Relaxed structures: Zn(0001) on ZrO2(101) (tetragonal zirconia structure)

The metal film is strained to fit the substrate, and the learned potential PET-MAD placed it. DFT then relaxed the substrate's upper half and the film's two nearest planes, with the rest of the film rigid.

The strained film alone (60 Zn atoms), relaxed in r2SCAN+rVV10:
60
Lattice="-6.3211 7.187 0 -6.3211 -7.187 0 0 0 28.4496" pbc="T T F"
Zn -9.426 -2.977 15.543
Zn -5.641 -5.371 15.579
Zn -8.163 -0.575 15.613
Zn -5.637 -0.569 15.635
Zn -3.109 -0.579 15.631
Zn -0.576 -0.58 15.649
Zn -6.897 1.821 15.641
Zn -4.372 1.823 15.641
Zn -8.164 4.218 15.62
Zn -5.629 4.215 15.634
Zn -6.907 -2.968 15.655
Zn -4.38 -2.975 15.666
Zn -10.695 -0.58 15.661
Zn -9.425 1.822 15.669
Zn -1.849 1.827 15.654
Zn -6.895 -6.117 18.005
Zn -8.168 -3.723 18.013
Zn -5.637 -3.729 18.013
Zn -9.428 -1.328 18.004
Zn -6.902 -1.328 18.001
Zn -4.372 -1.327 18.006
Zn -1.845 -1.326 18.003
Zn -10.699 1.075 18.008
Zn -8.166 1.061 18.011
Zn -5.637 1.07 18.012
Zn -3.105 1.066 18.003
Zn -9.426 3.465 18.003
Zn -6.902 3.466 18.006
Zn -4.372 3.464 18.015
Zn -5.634 5.857 18.006
Zn -5.636 -5.347 20.284
Zn -9.429 -2.951 20.284
Zn -6.9 -2.951 20.284
Zn -4.372 -2.951 20.284
Zn -10.693 -0.556 20.284
Zn -8.164 -0.556 20.284
Zn -5.636 -0.556 20.284
Zn -3.108 -0.556 20.284
Zn -0.579 -0.556 20.284
Zn -9.429 1.84 20.284
Zn -6.9 1.84 20.284
Zn -4.372 1.84 20.284
Zn -1.843 1.84 20.284
Zn -8.164 4.236 20.284
Zn -5.636 4.236 20.284
Zn -6.9 -6.146 22.654
Zn -8.164 -3.75 22.654
Zn -5.636 -3.75 22.654
Zn -9.429 -1.354 22.654
Zn -6.9 -1.354 22.654
Zn -4.372 -1.354 22.654
Zn -1.843 -1.354 22.654
Zn -10.693 1.041 22.654
Zn -8.164 1.041 22.654
Zn -5.636 1.041 22.654
Zn -3.107 1.041 22.654
Zn -9.429 3.437 22.654
Zn -6.9 3.437 22.654
Zn -4.372 3.437 22.654
Zn -5.636 5.833 22.654

The substrate's slab alone (48 O and 24 Zr atoms), relaxed in r2SCAN+rVV10:
72
Lattice="-6.3211 7.187 0 -6.3211 -7.187 0 0 0 28.4496" pbc="T T F"
O -7.342 -5.202 5.5
O -7.342 -1.609 5.5
O -7.342 1.985 5.5
O -7.342 5.578 5.5
O -4.515 -3.549 5.751
O -10.836 0.044 5.751
O -4.515 0.044 5.751
O -4.515 3.638 5.751
Zr -5.489 -5.314 6.36
Zr -5.489 -1.721 6.36
Zr -5.489 1.873 6.36
Zr -5.489 5.466 6.36
Zr -8.568 -3.667 6.455
Zr -8.568 -0.074 6.455
Zr -2.247 -0.074 6.455
Zr -8.568 3.519 6.455
O -9.403 -1.803 7.049
O -3.082 -1.803 7.049
O -9.403 1.79 7.049
O -3.082 1.79 7.049
O -6.687 -3.484 7.276
O -6.687 0.109 7.276
O -0.366 0.109 7.276
O -6.687 3.703 7.276
O -5.257 -5.293 8.438
O -5.257 -1.7 8.438
O -5.257 1.894 8.438
O -5.257 5.487 8.438
O -8.82 -3.594 8.737
O -8.82 0 8.737
O -2.499 0 8.737
O -8.82 3.594 8.737
Zr -6.514 -3.594 9.327
Zr -9.674 -1.797 9.327
Zr -3.353 -1.797 9.327
Zr -6.514 0 9.327
Zr -0.193 0 9.327
Zr -9.674 1.797 9.327
Zr -3.353 1.797 9.327
Zr -6.514 3.594 9.327
O -7.405 -5.387 9.935
O -7.405 -1.793 9.935
O -7.405 1.8 9.935
O -7.405 5.394 9.935
O -4.619 -3.496 10.213
O -10.94 0.098 10.213
O -4.619 0.097 10.213
O -4.619 3.691 10.213
O -9.519 -1.69 11.379
O -3.198 -1.69 11.379
O -9.519 1.903 11.379
O -3.198 1.903 11.379
O -6.782 -3.595 11.605
O -6.782 -0.001 11.605
O -0.461 -0.001 11.605
O -6.782 3.592 11.605
Zr -7.636 -5.45 12.194
Zr -7.636 -1.856 12.194
Zr -7.636 1.737 12.194
Zr -7.636 5.331 12.194
Zr -4.395 -3.528 12.296
Zr -10.716 0.065 12.296
Zr -4.395 0.065 12.296
Zr -4.395 3.659 12.296
O -5.363 -5.35 12.909
O -5.363 -1.756 12.909
O -5.363 1.837 12.909
O -5.363 5.431 12.909
O -8.853 -3.426 13.143
O -8.853 0.167 13.143
O -2.532 0.167 13.143
O -8.853 3.761 13.143

The strained film alone (60 Zn atoms), relaxed in r2SCAN+rVV10:
60
Lattice="-6.3211 7.187 0 -6.3211 -7.187 0 0 0 28.4496" pbc="T T F"
Zn -5.732 -5.356 15.443
Zn -9.524 -2.96 15.443
Zn -6.996 -2.96 15.443
Zn -4.467 -2.96 15.443
Zn -10.789 -0.564 15.443
Zn -8.26 -0.564 15.443
Zn -5.732 -0.564 15.443
Zn -3.203 -0.564 15.443
Zn -0.675 -0.564 15.443
Zn -9.524 1.831 15.443
Zn -6.996 1.831 15.443
Zn -4.467 1.831 15.443
Zn -1.939 1.831 15.443
Zn -8.26 4.227 15.443
Zn -5.732 4.227 15.443
Zn -6.997 -6.112 17.813
Zn -8.261 -3.716 17.813
Zn -5.733 -3.716 17.813
Zn -9.525 -1.32 17.813
Zn -6.997 -1.32 17.813
Zn -4.468 -1.32 17.813
Zn -1.94 -1.32 17.813
Zn -10.789 1.075 17.813
Zn -8.261 1.075 17.813
Zn -5.732 1.075 17.813
Zn -3.204 1.075 17.813
Zn -9.525 3.471 17.813
Zn -6.997 3.471 17.813
Zn -4.468 3.471 17.813
Zn -5.733 5.867 17.813
Zn -5.732 -5.347 20.075
Zn -9.524 -2.951 20.075
Zn -6.996 -2.951 20.075
Zn -4.467 -2.951 20.075
Zn -10.789 -0.555 20.075
Zn -8.26 -0.555 20.075
Zn -5.732 -0.555 20.075
Zn -3.203 -0.555 20.075
Zn -0.675 -0.555 20.075
Zn -9.524 1.84 20.075
Zn -6.996 1.84 20.075
Zn -4.467 1.84 20.075
Zn -1.939 1.84 20.075
Zn -8.26 4.236 20.075
Zn -5.732 4.236 20.075
Zn -6.996 -6.145 22.445
Zn -8.26 -3.75 22.445
Zn -5.732 -3.75 22.445
Zn -9.524 -1.354 22.445
Zn -6.996 -1.354 22.445
Zn -4.467 -1.354 22.445
Zn -1.939 -1.354 22.445
Zn -10.789 1.042 22.445
Zn -8.26 1.042 22.445
Zn -5.732 1.042 22.445
Zn -3.203 1.042 22.445
Zn -9.524 3.437 22.445
Zn -6.996 3.437 22.445
Zn -4.467 3.437 22.445
Zn -5.732 5.833 22.445
